Relaxed point defects in BiIn2Se4I (Pnma)

Each is one defect in a periodic cell, named by the atoms that it adds and removes. Nearby atoms may have rearranged, and its site needn't be the most stable one. Unless it was free, the lattice is the bulk crystal's, which may come from another functional.

One interstitial Li atom (Bi12I12In24LiSe48, charge +1), relaxed in r2SCAN+rVV10:
97
Lattice="0 -12.305 0 -13.7061 0 0 0 0 -16.8201" pbc="T T T"
Se -8.401 -11.3 -16.558
Se -8.401 -7.193 -16.554
Se -8.408 -3.093 -16.553
Se -1.452 -9.24 -16.192
Se -1.464 -5.125 -16.196
Se -1.46 -1.047 -16.198
Bi -13.154 -11.281 -15.01
Bi -13.154 -7.207 -15.008
Bi -13.146 -3.091 -15.007
Se -11.273 -9.238 -14.462
In -5.358 -9.249 -14.53
In -5.378 -5.169 -14.527
Se -11.282 -5.142 -14.455
Se -11.282 -1.029 -14.456
In -5.38 -1.028 -14.53
Se -3.806 -11.303 -14.065
Se -3.804 -7.197 -14.062
Se -3.836 -3.096 -14.052
I -7.683 -9.25 -13.088
I -7.698 -5.152 -13.096
I -7.694 -1.05 -13.089
I -0.849 -9.227 -12.188
I -0.845 -5.171 -12.189
I -0.849 -0.973 -12.188
Li -2.758 -3.061 -11.583
Se -10.676 -11.28 -11.193
Se -10.675 -7.178 -11.195
Se -10.668 -3.075 -11.229
Se -4.433 -9.228 -10.829
Se -4.432 -5.084 -10.803
Se -4.429 -1.069 -10.804
In -12.242 -9.228 -10.749
In -12.211 -5.115 -10.739
In -12.214 -1.036 -10.737
Bi -6.352 -11.235 -10.297
Bi -6.352 -7.216 -10.298
Bi -6.369 -3.073 -10.272
Se -8.258 -9.23 -9.147
Se -8.32 -5.136 -9.105
Se -8.323 -1.017 -9.103
Se -1.559 -11.287 -8.726
Se -1.557 -7.166 -8.726
Se -1.597 -3.071 -8.724
In -10.354 -3.071 -8.46
In -10.42 -11.3 -8.443
In -3.301 -9.227 -8.411
In -10.413 -7.151 -8.447
In -3.347 -5.146 -8.366
In -3.352 -1.001 -8.359
Se -12.14 -9.224 -8.138
Se -12.148 -5.101 -8.133
Se -12.154 -1.047 -8.13
Se -5.375 -11.292 -7.761
Se -5.373 -7.17 -7.762
Se -5.398 -3.075 -7.729
Bi -7.36 -9.23 -6.558
Bi -7.372 -5.126 -6.546
Bi -7.373 -1.029 -6.546
Se -9.259 -11.261 -6.058
In -1.453 -11.271 -6.111
Se -9.257 -7.201 -6.057
In -1.453 -7.181 -6.112
In -1.467 -3.072 -6.09
Se -9.258 -3.08 -6.033
Se -3.019 -9.226 -5.664
Se -3.012 -5.128 -5.641
Se -3.012 -1.018 -5.634
I -12.829 -11.276 -4.694
I -12.829 -7.173 -4.694
I -12.823 -3.071 -4.711
I -5.983 -11.282 -3.79
I -5.985 -7.201 -3.788
I -5.98 -3.086 -3.775
Se -9.86 -9.24 -2.816
Se -9.859 -5.141 -2.817
Se -9.858 -1.037 -2.819
Se -2.387 -3.091 -2.473
In -8.305 -11.292 -2.351
Se -2.403 -11.293 -2.439
Se -2.404 -7.187 -2.44
In -8.305 -7.191 -2.346
In -8.306 -3.09 -2.346
Bi -0.52 -9.241 -1.931
Bi -0.51 -5.146 -1.931
Bi -0.512 -1.039 -1.935
Se -12.215 -11.288 -0.729
Se -12.217 -7.184 -0.727
Se -12.215 -3.085 -0.724
Se -5.264 -9.251 -0.322
Se -5.252 -5.131 -0.314
Se -5.257 -1.067 -0.319
In -10.155 -9.249 -0.071
In -10.161 -5.146 -0.065
In -10.163 -1.043 -0.067
In -3.505 -11.307 -0.005
In -3.501 -7.198 -0.003
In -3.469 -3.096 -0.036

One interstitial Li atom (Bi12I12In24LiSe48, charge -1), relaxed in r2SCAN+rVV10:
97
Lattice="0 -12.305 0 -13.7061 0 0 0 0 -16.8201" pbc="T T T"
In -3.523 -11.249 -16.773
In -10.127 -9.284 -16.813
In -3.506 -7.172 -16.778
In -3.553 -3.112 -16.788
Se -8.286 -11.194 -16.462
Se -8.452 -7.185 -16.483
Se -8.282 -3.219 -16.473
Se -1.509 -9.209 -16.15
Se -1.525 -5.183 -16.148
Se -1.491 -1.033 -16.129
Li -9.015 -1.103 -15.16
Bi -13.22 -11.272 -14.955
Bi -13.192 -7.19 -14.989
Bi -13.218 -3.097 -14.934
In -5.406 -9.214 -14.506
In -5.442 -5.145 -14.536
Se -11.317 -9.239 -14.432
Se -11.322 -5.134 -14.427
In -5.239 -1.025 -14.444
Se -11.433 -1.034 -14.147
Se -3.792 -11.229 -14.005
Se -3.889 -7.167 -13.975
Se -3.808 -3.144 -14.026
I -7.702 -9.235 -13.041
I -7.712 -5.106 -13.03
I -7.566 -1.018 -12.936
I -0.832 -9.25 -12.148
I -0.844 -5.142 -12.14
I -0.951 -1.043 -12.079
Se -10.512 -11.188 -11.247
Se -10.623 -7.181 -11.24
Se -10.521 -3.182 -11.245
In -12.034 -1.029 -11.231
In -12.17 -9.225 -10.796
In -12.181 -5.144 -10.791
Se -4.397 -9.247 -10.746
Se -4.403 -5.103 -10.747
Se -4.435 -1.027 -10.736
Bi -6.301 -7.178 -10.25
Bi -6.296 -11.26 -10.185
Bi -6.303 -3.095 -10.188
Se -8.282 -9.188 -9.087
Se -8.285 -5.173 -9.091
Se -8.295 -1.023 -9.053
Se -1.576 -11.276 -8.64
Se -1.575 -7.178 -8.648
Se -1.577 -3.083 -8.639
In -10.424 -11.338 -8.521
In -10.363 -7.18 -8.47
In -10.433 -3.023 -8.521
Se -12.202 -1.025 -8.452
In -3.333 -9.23 -8.311
In -3.335 -5.129 -8.313
In -3.325 -1.027 -8.315
Se -12.129 -9.23 -8.186
Se -12.132 -5.134 -8.18
Se -5.383 -7.181 -7.685
Se -5.395 -11.292 -7.637
Se -5.399 -3.066 -7.64
Bi -7.415 -9.221 -6.513
Bi -7.416 -5.134 -6.519
Bi -7.487 -1.026 -6.434
Se -9.352 -11.244 -6.088
Se -9.354 -3.117 -6.093
In -1.482 -11.278 -6.034
Se -9.307 -7.18 -6.01
In -1.472 -7.179 -6.037
In -1.483 -3.081 -6.035
Se -3.026 -9.223 -5.563
Se -3.028 -5.135 -5.565
Se -3.03 -1.026 -5.566
I -12.822 -7.169 -4.666
I -12.84 -11.278 -4.649
I -12.843 -3.062 -4.647
I -5.951 -11.243 -3.757
I -5.962 -3.137 -3.754
I -6.044 -7.201 -3.743
Se -9.567 -1.033 -3.209
Se -9.847 -5.096 -2.75
Se -9.836 -9.288 -2.729
Se -2.448 -11.304 -2.388
Se -2.491 -7.202 -2.429
Se -2.453 -3.079 -2.382
In -8.352 -7.187 -2.279
In -8.232 -11.33 -2.227
In -8.252 -3.055 -2.235
Bi -0.567 -9.219 -1.901
Bi -0.572 -5.175 -1.881
Bi -0.585 -1.041 -1.869
Se -12.353 -11.163 -0.719
Se -12.254 -7.182 -0.709
Se -12.371 -3.223 -0.7
In -10.55 -1.032 -0.49
Se -5.275 -9.205 -0.284
Se -5.296 -5.16 -0.312
Se -5.284 -1.02 -0.234
In -10.164 -5.106 -0.011

One interstitial Li atom (Bi12I12In24LiSe48, atomic moments summing to 0.7 μB), relaxed in r2SCAN+rVV10:
97
Lattice="0 -12.305 0 -13.7061 0 0 0 0 -16.8201" pbc="T T T"
In -3.57 -7.164 -16.754
In -3.519 -11.258 -16.736
In -3.537 -3.087 -16.74
Se -8.523 -11.292 -16.609
Se -8.468 -7.191 -16.55
Se -8.511 -3.079 -16.59
Se -1.501 -9.235 -16.152
Se -1.505 -5.146 -16.159
Se -1.49 -1.031 -16.146
Li -8.845 -1.005 -15.086
Bi -13.189 -11.262 -14.984
Bi -13.205 -7.188 -14.976
Bi -13.19 -3.095 -14.976
Se -11.309 -9.222 -14.46
Se -11.312 -5.138 -14.462
In -5.353 -9.225 -14.438
In -5.369 -5.129 -14.433
Se -11.335 -1.018 -14.421
In -5.152 -1.02 -14.352
Se -3.822 -7.173 -13.961
Se -3.727 -3.14 -13.959
Se -3.722 -11.217 -13.943
I -7.703 -9.258 -13.06
I -7.715 -5.102 -13.048
I -7.514 -1.033 -12.879
I -0.818 -9.243 -12.148
I -0.82 -5.152 -12.148
I -0.854 -1.041 -12.134
Se -10.609 -11.286 -11.238
Se -10.611 -7.185 -11.218
Se -10.608 -3.091 -11.242
In -12.167 -9.235 -10.778
Se -4.388 -9.232 -10.76
In -12.17 -5.135 -10.774
Se -4.39 -5.134 -10.758
In -12.168 -1.036 -10.828
Se -4.398 -1.031 -10.741
Bi -6.288 -7.185 -10.259
Bi -6.267 -11.261 -10.199
Bi -6.267 -3.11 -10.198
Se -8.276 -9.226 -9.076
Se -8.276 -5.145 -9.077
Se -8.283 -1.033 -9.069
Se -1.545 -11.275 -8.666
Se -1.545 -7.185 -8.656
Se -1.543 -3.096 -8.665
In -10.347 -11.297 -8.482
In -10.349 -7.186 -8.457
In -10.345 -3.072 -8.486
In -3.309 -9.227 -8.327
In -3.308 -5.146 -8.323
In -3.275 -1.034 -8.34
Se -12.102 -9.24 -8.164
Se -12.101 -5.133 -8.161
Se -12.113 -1.033 -8.196
Se -5.356 -11.285 -7.656
Se -5.365 -7.183 -7.701
Se -5.356 -3.088 -7.656
Bi -7.372 -9.232 -6.51
Bi -7.373 -5.139 -6.511
Bi -7.39 -1.035 -6.497
In -1.463 -11.28 -6.059
In -1.462 -3.091 -6.059
Se -9.27 -11.273 -6.042
Se -9.265 -7.188 -6.017
In -1.463 -7.184 -6.044
Se -9.273 -3.102 -6.045
Se -3.015 -9.233 -5.578
Se -3.017 -5.136 -5.573
Se -3.009 -1.033 -5.596
I -12.84 -11.275 -4.656
I -12.829 -7.179 -4.658
I -12.848 -3.081 -4.644
I -6.015 -11.294 -3.707
I -6.015 -7.191 -3.734
I -6.013 -3.095 -3.718
Se -9.879 -1.045 -3.091
Se -9.915 -9.233 -2.829
Se -9.898 -5.136 -2.817
In -8.408 -11.318 -2.397
Se -2.5 -11.3 -2.393
Se -2.518 -7.202 -2.404
In -8.383 -3.057 -2.373
Se -2.503 -3.077 -2.387
In -8.356 -7.192 -2.344
Bi -0.623 -9.233 -1.928
Bi -0.632 -5.152 -1.919
Bi -0.631 -1.034 -1.908
Se -12.335 -11.218 -0.774
Se -12.343 -3.157 -0.757
Se -12.286 -7.183 -0.719
In -10.565 -1.043 -0.398
Se -5.316 -9.239 -0.226
Se -5.335 -5.1 -0.22
In -10.243 -9.214 -0.087
In -10.232 -5.159 -0.079
Se -5.297 -1.015 -0.14

One interstitial Cu atom (Bi12CuI12In24Se48, charge +1), loosely relaxed in r2SCAN+rVV10:
97
Lattice="0 -12.305 0 -13.7061 0 0 0 0 -16.8201" pbc="T T T"
In -3.553 -7.178 -16.758
In -3.466 -11.218 -16.719
In -3.464 -3.136 -16.716
Se -8.47 -11.318 -16.598
Se -8.466 -3.036 -16.599
Se -8.454 -7.177 -16.539
Se -1.457 -9.21 -16.156
Se -1.457 -5.15 -16.155
Se -1.471 -1.026 -16.141
Cu -7.303 -1.024 -15.828
Bi -13.183 -11.278 -14.934
Bi -13.169 -7.178 -14.906
Bi -13.181 -3.079 -14.933
In -5.38 -9.219 -14.451
In -5.378 -5.138 -14.45
Se -11.29 -1.025 -14.461
Se -11.28 -9.236 -14.432
Se -11.277 -5.118 -14.432
In -5.082 -1.029 -14.236
Se -3.705 -11.188 -13.957
Se -3.81 -7.179 -14.006
Se -3.699 -3.173 -13.957
I -7.678 -1.026 -13.18
I -7.721 -9.25 -13.068
I -7.718 -5.097 -13.069
I -0.832 -9.226 -12.161
I -0.836 -5.14 -12.158
I -0.84 -1.035 -12.167
Se -10.675 -11.284 -11.195
Se -10.666 -7.179 -11.181
Se -10.675 -3.076 -11.195
Se -4.447 -9.223 -10.804
Se -4.445 -5.131 -10.804
Se -4.473 -1.025 -10.835
In -12.221 -9.229 -10.716
In -12.222 -5.129 -10.715
In -12.23 -1.027 -10.717
Bi -6.335 -11.257 -10.271
Bi -6.333 -7.177 -10.271
Bi -6.335 -3.1 -10.269
Se -8.32 -9.228 -9.074
Se -8.322 -5.129 -9.075
Se -8.329 -1.027 -9.087
Se -1.578 -11.289 -8.72
Se -1.565 -7.181 -8.71
Se -1.577 -3.073 -8.721
In -10.369 -11.285 -8.441
In -3.327 -9.23 -8.379
In -10.383 -7.177 -8.424
In -3.324 -5.135 -8.38
In -10.37 -3.07 -8.44
In -3.342 -1.028 -8.389
Se -12.132 -9.236 -8.105
Se -12.132 -5.122 -8.105
Se -12.135 -1.026 -8.107
Se -5.377 -11.291 -7.738
Se -5.378 -7.181 -7.727
Se -5.377 -3.068 -7.737
Bi -7.375 -9.23 -6.526
Bi -7.373 -5.131 -6.527
Bi -7.381 -1.027 -6.535
In -1.475 -11.285 -6.109
In -1.467 -7.182 -6.101
In -1.472 -3.072 -6.11
Se -9.26 -11.28 -6.008
Se -9.255 -7.181 -5.999
Se -9.258 -3.083 -6.008
Se -3.025 -9.231 -5.63
Se -3.02 -5.129 -5.632
Se -3.026 -1.026 -5.627
I -12.871 -11.277 -4.65
I -12.861 -7.184 -4.646
I -12.87 -3.077 -4.647
I -5.988 -11.288 -3.732
I -5.99 -7.177 -3.733
I -5.984 -3.069 -3.734
Se -9.924 -1.023 -2.863
Se -9.901 -9.22 -2.794
Se -9.896 -5.131 -2.792
In -8.359 -11.288 -2.398
Se -2.463 -11.285 -2.382
Se -2.472 -7.18 -2.385
In -8.354 -3.061 -2.399
Se -2.462 -3.079 -2.379
In -8.322 -7.178 -2.332
Bi -0.585 -9.232 -1.923
Bi -0.583 -5.128 -1.923
Bi -0.574 -1.028 -1.899
Se -12.278 -11.264 -0.694
Se -12.276 -7.179 -0.678
Se -12.279 -3.094 -0.693
Se -5.301 -9.249 -0.243
Se -5.299 -5.108 -0.242
Se -5.205 -1.027 -0.175
In -10.284 -9.167 -0.08
In -10.281 -5.189 -0.079
In -10.336 -1.028 -0.142

One interstitial Cu atom (Bi12CuI12In24Se48, charge +3), relaxed in r2SCAN+rVV10:
97
Lattice="0 -12.305 0 -13.7061 0 0 0 0 -16.8201" pbc="T T T"
In -3.404 -11.181 -16.704
In -3.398 -7.289 -16.709
Se -8.516 -3.072 -16.733
Se -8.411 -11.295 -16.611
Se -8.409 -7.147 -16.613
In -3.355 -3.073 -16.645
Se -1.431 -9.239 -16.131
Se -1.462 -5.153 -16.109
Se -1.456 -1.015 -16.109
Bi -13.098 -11.282 -14.88
Bi -13.106 -7.171 -14.882
Bi -13.112 -3.079 -14.913
In -5.419 -9.236 -14.471
Se -11.22 -5.132 -14.451
Se -11.222 -1.031 -14.451
Se -11.218 -9.226 -14.44
In -5.387 -5.136 -14.368
In -5.391 -1.041 -14.348
Se -3.835 -11.285 -14.003
Se -3.831 -7.195 -14.01
Se -3.818 -3.089 -13.943
I -7.738 -9.263 -13.064
I -7.759 -5.155 -13.058
I -7.765 -1.072 -13.045
I -0.831 -9.256 -12.161
I -0.819 -5.151 -12.166
I -0.821 -1.05 -12.164
Se -10.682 -11.306 -11.133
Se -10.681 -7.196 -11.142
Se -10.675 -3.096 -11.148
Se -4.452 -9.252 -10.832
Se -4.446 -5.155 -10.818
Se -4.443 -1.043 -10.818
In -12.238 -9.249 -10.678
In -12.232 -5.138 -10.671
In -12.236 -1.053 -10.666
Bi -6.339 -11.297 -10.285
Bi -6.345 -7.206 -10.289
Bi -6.333 -3.097 -10.275
Se -8.306 -9.251 -9.082
Se -8.308 -5.133 -9.063
Se -8.315 -1.069 -9.053
Se -1.532 -11.295 -8.721
Se -1.527 -7.187 -8.725
Se -1.525 -3.084 -8.721
In -10.384 -11.292 -8.395
In -3.276 -9.241 -8.422
In -10.366 -7.199 -8.403
In -3.275 -5.134 -8.408
In -10.355 -3.094 -8.389
In -3.287 -1.046 -8.401
Se -12.128 -9.239 -8.062
Se -12.105 -5.141 -8.052
Se -12.108 -1.054 -8.047
Se -5.349 -11.289 -7.754
Se -5.344 -7.191 -7.759
Se -5.334 -3.086 -7.742
Bi -7.306 -9.245 -6.557
Bi -7.295 -5.175 -6.555
Bi -7.288 -1.01 -6.551
In -1.465 -11.285 -6.104
In -1.466 -7.181 -6.107
In -1.455 -3.082 -6.104
Se -9.198 -11.287 -6.004
Se -9.199 -7.196 -5.999
Se -9.151 -3.086 -5.946
Se -3.025 -9.233 -5.665
Se -3.02 -5.127 -5.654
Se -3.018 -1.034 -5.647
I -12.87 -11.245 -4.636
I -12.874 -7.173 -4.634
I -12.864 -3.061 -4.624
I -5.967 -11.264 -3.743
I -5.959 -7.127 -3.74
I -5.992 -3.032 -3.522
Se -10.026 -5.228 -2.892
Se -10.026 -0.903 -2.888
Se -9.915 -9.21 -2.822
In -8.658 -3.065 -2.677
In -8.336 -11.25 -2.411
Se -2.467 -11.298 -2.373
In -8.328 -7.18 -2.411
Se -2.464 -7.16 -2.378
Se -2.466 -3.067 -2.341
Bi -0.571 -9.225 -1.928
Bi -0.558 -5.123 -1.874
Bi -0.557 -1.017 -1.876
Cu -6.324 -3.075 -0.856
Se -12.276 -11.252 -0.671
Se -12.286 -7.191 -0.674
Se -12.232 -3.074 -0.678
Se -5.264 -9.231 -0.262
Se -5.286 -5.109 -0.174
Se -5.315 -1.031 -0.151
In -10.152 -9.217 -0.079
In -10.273 -5.214 -0.143
In -10.269 -0.924 -0.136

One interstitial Cu atom (Bi12CuI12In24Se48, charge -1), loosely relaxed in r2SCAN+rVV10:
97
Lattice="0 -12.305 0 -13.7061 0 0 0 0 -16.8201" pbc="T T T"
In -10.204 -5.15 -16.817
In -10.178 -1.014 -16.809
Se -8.486 -11.225 -16.457
Se -8.506 -7.235 -16.472
Se -8.447 -3.091 -16.463
Se -1.485 -5.176 -16.182
Se -1.482 -0.974 -16.188
Se -1.473 -9.229 -16.136
Cu -2.368 -3.073 -15.558
Bi -13.222 -11.264 -14.928
Bi -13.228 -7.178 -14.916
Bi -13.131 -3.075 -14.886
In -5.385 -5.099 -14.562
In -5.393 -1.056 -14.572
In -5.325 -9.229 -14.512
Se -11.352 -9.219 -14.355
Se -11.284 -5.154 -14.379
Se -11.283 -0.991 -14.389
Se -3.813 -11.315 -14.071
Se -3.807 -7.148 -14.07
Se -3.947 -3.072 -13.782
I -7.663 -9.217 -13.081
I -7.675 -5.136 -13.024
I -7.678 -1.003 -13.03
I -0.872 -9.247 -12.119
I -0.841 -5.125 -12.121
I -0.838 -1.044 -12.122
Se -10.644 -11.273 -11.205
Se -10.65 -7.183 -11.199
Se -10.632 -3.078 -11.199
In -12.213 -9.231 -10.75
Se -4.409 -9.223 -10.813
In -12.19 -5.122 -10.739
Se -4.378 -5.143 -10.747
In -12.184 -1.027 -10.743
Se -4.377 -1 -10.748
Bi -6.286 -11.272 -10.28
Bi -6.285 -7.18 -10.279
Bi -6.265 -3.074 -10.286
Se -8.301 -9.225 -9.091
Se -8.278 -5.108 -9.088
Se -8.274 -1.035 -9.09
Se -1.536 -11.256 -8.67
Se -1.539 -7.196 -8.671
In -10.334 -11.269 -8.451
Se -1.472 -3.072 -8.506
In -3.332 -9.228 -8.355
In -10.344 -7.187 -8.45
In -3.234 -5.087 -8.358
In -10.333 -3.073 -8.428
In -3.233 -1.058 -8.358
Se -12.109 -9.232 -8.132
Se -12.092 -5.131 -8.134
Se -12.089 -1.015 -8.138
Se -5.374 -11.232 -7.72
Se -5.377 -7.218 -7.718
Se -5.362 -3.074 -7.719
Bi -7.36 -9.227 -6.534
Bi -7.332 -5.141 -6.545
Bi -7.33 -1.007 -6.545
In -1.48 -11.259 -6.059
In -1.477 -7.188 -6.061
Se -9.251 -11.298 -6.017
Se -9.252 -7.159 -6.021
Se -9.192 -3.073 -5.999
In -1.517 -3.071 -5.772
Se -3.033 -9.222 -5.587
Se -3.099 -5.192 -5.648
Se -3.099 -0.952 -5.646
I -12.628 -3.063 -4.838
I -12.835 -11.27 -4.668
I -12.832 -7.165 -4.669
I -6.006 -11.272 -3.743
I -6.017 -7.187 -3.743
I -5.956 -3.077 -3.652
Se -2.134 -3.086 -2.88
Se -9.863 -9.24 -2.795
Se -9.851 -5.14 -2.748
Se -9.84 -1.014 -2.731
Se -2.39 -11.303 -2.413
Se -2.389 -7.158 -2.412
In -8.318 -7.21 -2.253
In -8.322 -3.085 -2.252
In -8.296 -11.255 -2.239
Bi -0.525 -9.23 -1.851
Bi -0.465 -5.129 -1.923
Bi -0.477 -1.034 -1.93
Se -12.244 -11.265 -0.651
Se -12.252 -7.187 -0.651
In -4.029 -3.075 -0.711
Se -12.232 -3.076 -0.644
Se -5.26 -9.229 -0.312
Se -5.609 -5.387 -0.297
Se -5.613 -0.771 -0.311
In -3.574 -11.326 -0.01
In -10.276 -9.24 0
In -3.574 -7.132 -0.011

One interstitial Cu atom (Bi12CuI12In24Se48, atomic moments summing to 0.6 μB), relaxed in r2SCAN+rVV10:
97
Lattice="0 -12.305 0 -13.7061 0 0 0 0 -16.8201" pbc="T T T"
In -3.543 -11.28 -16.804
In -3.538 -7.175 -16.8
Se -8.44 -11.258 -16.519
Se -8.45 -7.203 -16.522
Se -8.435 -3.084 -16.514
Se -1.46 -9.227 -16.128
Se -1.489 -5.178 -16.133
Se -1.489 -0.974 -16.134
Cu -2.312 -3.076 -15.426
Bi -13.186 -11.268 -14.916
Bi -13.188 -7.183 -14.908
Bi -13.059 -3.077 -14.845
In -5.388 -9.227 -14.512
In -5.38 -5.094 -14.546
In -5.384 -1.059 -14.549
Se -11.298 -9.223 -14.398
Se -11.243 -5.161 -14.391
Se -11.244 -0.986 -14.394
Se -3.844 -11.296 -14.071
Se -3.841 -7.163 -14.066
Se -3.959 -3.074 -13.729
I -7.704 -9.223 -13.073
I -7.69 -5.144 -13.06
I -7.692 -1.006 -13.061
I -0.851 -9.232 -12.142
I -0.836 -5.128 -12.132
I -0.832 -1.028 -12.133
Se -10.656 -11.27 -11.189
Se -10.659 -7.183 -11.186
Se -10.648 -3.076 -11.19
Se -4.416 -9.225 -10.816
Se -4.403 -5.153 -10.774
Se -4.404 -0.992 -10.773
In -12.222 -9.227 -10.717
In -12.2 -5.124 -10.716
In -12.196 -1.023 -10.718
Bi -6.302 -11.269 -10.285
Bi -6.3 -7.184 -10.284
Bi -6.276 -3.074 -10.3
Se -8.306 -9.226 -9.074
Se -8.29 -5.116 -9.087
Se -8.287 -1.031 -9.088
Se -1.546 -11.265 -8.682
Se -1.546 -7.188 -8.684
Se -1.526 -3.074 -8.651
In -10.34 -11.27 -8.437
In -3.326 -9.227 -8.367
In -10.345 -7.182 -8.436
In -3.288 -5.119 -8.366
In -10.334 -3.072 -8.427
In -3.287 -1.031 -8.364
Se -12.111 -9.228 -8.105
Se -12.096 -5.124 -8.109
Se -12.094 -1.02 -8.112
Se -5.37 -11.255 -7.727
Se -5.37 -7.2 -7.726
Se -5.362 -3.075 -7.735
Bi -7.357 -9.228 -6.525
Bi -7.347 -5.135 -6.542
Bi -7.347 -1.015 -6.541
In -1.463 -11.265 -6.073
In -1.459 -7.185 -6.076
Se -9.245 -11.291 -6.005
Se -9.246 -7.167 -6.006
Se -9.213 -3.076 -5.996
In -1.477 -3.072 -6.014
Se -3.02 -9.224 -5.603
Se -3.034 -5.145 -5.634
Se -3.037 -1 -5.63
I -12.833 -7.167 -4.652
I -12.774 -3.065 -4.722
I -12.841 -11.269 -4.646
I -5.994 -11.285 -3.747
I -5.996 -7.186 -3.742
I -5.985 -3.085 -3.711
Se -9.893 -9.234 -2.789
Se -9.879 -5.138 -2.778
Se -9.877 -1.019 -2.768
Se -2.281 -3.082 -2.69
Se -2.396 -11.292 -2.39
Se -2.395 -7.168 -2.389
In -8.322 -11.267 -2.311
In -8.328 -7.196 -2.315
In -8.341 -3.082 -2.309
Bi -0.512 -9.229 -1.856
Bi -0.502 -5.124 -1.878
Bi -0.507 -1.032 -1.877
Se -12.246 -11.283 -0.655
Se -12.25 -7.169 -0.653
Se -12.244 -3.077 -0.626
In -3.96 -3.076 -0.61
Se -5.282 -9.228 -0.311
Se -5.486 -5.278 -0.328
Se -5.491 -0.879 -0.332
In -10.213 -9.235 -0.023
In -10.19 -5.143 -0.03
In -10.176 -1.018 -0.022

One interstitial Cu atom (Bi12CuI12In24Se48, charge +2, atomic moments summing to 0.7 μB), loosely relaxed in r2SCAN+rVV10:
97
Lattice="0 -12.305 0 -13.7061 0 0 0 0 -16.8201" pbc="T T T"
In -3.549 -7.179 -16.758
In -3.457 -11.19 -16.709
In -3.453 -3.165 -16.712
Se -8.459 -11.324 -16.615
Se -8.449 -3.041 -16.628
Se -8.442 -7.179 -16.533
Se -1.444 -9.21 -16.151
Se -1.447 -5.154 -16.152
Se -1.485 -1.027 -16.147
Cu -7.318 -1.029 -15.869
Bi -13.181 -11.28 -14.928
Bi -13.161 -7.179 -14.89
Bi -13.182 -3.079 -14.929
Se -11.281 -1.029 -14.458
Se -11.272 -9.245 -14.425
In -5.383 -9.216 -14.435
Se -11.27 -5.11 -14.428
In -5.381 -5.146 -14.435
In -5.083 -1.033 -14.231
Se -3.709 -11.192 -13.955
Se -3.802 -7.182 -14.009
Se -3.703 -3.176 -13.957
I -7.71 -1.04 -13.248
I -7.73 -9.262 -13.068
I -7.731 -5.109 -13.07
I -0.832 -9.229 -12.172
I -0.836 -5.143 -12.163
I -0.841 -1.038 -12.177
Se -10.677 -11.288 -11.188
Se -10.671 -7.182 -11.175
Se -10.678 -3.076 -11.19
Se -4.452 -9.226 -10.801
Se -4.453 -5.134 -10.798
Se -4.49 -1.028 -10.839
In -12.227 -9.233 -10.714
In -12.227 -5.131 -10.713
In -12.237 -1.029 -10.716
Bi -6.345 -11.251 -10.255
Bi -6.342 -7.179 -10.259
Bi -6.347 -3.106 -10.256
Se -8.33 -9.231 -9.068
Se -8.329 -5.133 -9.072
Se -8.34 -1.029 -9.084
Se -1.576 -11.286 -8.726
Se -1.56 -7.181 -8.715
Se -1.575 -3.069 -8.727
In -10.386 -11.286 -8.433
In -3.319 -9.227 -8.379
In -10.395 -7.178 -8.419
In -3.312 -5.133 -8.38
In -10.382 -3.068 -8.436
In -3.333 -1.026 -8.391
Se -12.142 -9.236 -8.101
Se -12.139 -5.122 -8.101
Se -12.145 -1.027 -8.104
Se -5.374 -11.29 -7.731
Se -5.376 -7.176 -7.722
Se -5.372 -3.063 -7.735
Bi -7.367 -9.225 -6.526
Bi -7.37 -5.129 -6.529
Bi -7.378 -1.026 -6.537
In -1.465 -11.285 -6.112
In -1.462 -7.176 -6.104
In -1.465 -3.071 -6.113
Se -9.256 -11.275 -6.001
Se -9.254 -7.177 -5.994
Se -9.26 -3.081 -6.003
Se -3.014 -9.229 -5.634
Se -3.017 -5.123 -5.635
Se -3.021 -1.025 -5.631
I -12.867 -11.269 -4.644
I -12.856 -7.172 -4.647
I -12.868 -3.07 -4.637
I -5.966 -11.284 -3.731
I -5.981 -7.173 -3.728
I -5.962 -3.062 -3.741
Se -9.907 -1.02 -2.864
Se -9.89 -9.221 -2.781
Se -9.887 -5.127 -2.782
In -8.338 -11.284 -2.42
Se -2.472 -11.282 -2.378
Se -2.477 -7.179 -2.392
In -8.335 -3.062 -2.432
Se -2.472 -3.074 -2.382
In -8.307 -7.176 -2.33
Bi -0.593 -9.23 -1.93
Bi -0.595 -5.126 -1.934
Bi -0.579 -1.026 -1.904
Se -12.269 -11.26 -0.69
Se -12.284 -7.176 -0.674
Se -12.272 -3.093 -0.69
Se -5.307 -9.244 -0.23
Se -5.304 -5.111 -0.231
In -10.368 -1.028 -0.152
Se -5.208 -1.026 -0.17
In -10.297 -9.135 -0.075
In -10.293 -5.222 -0.077
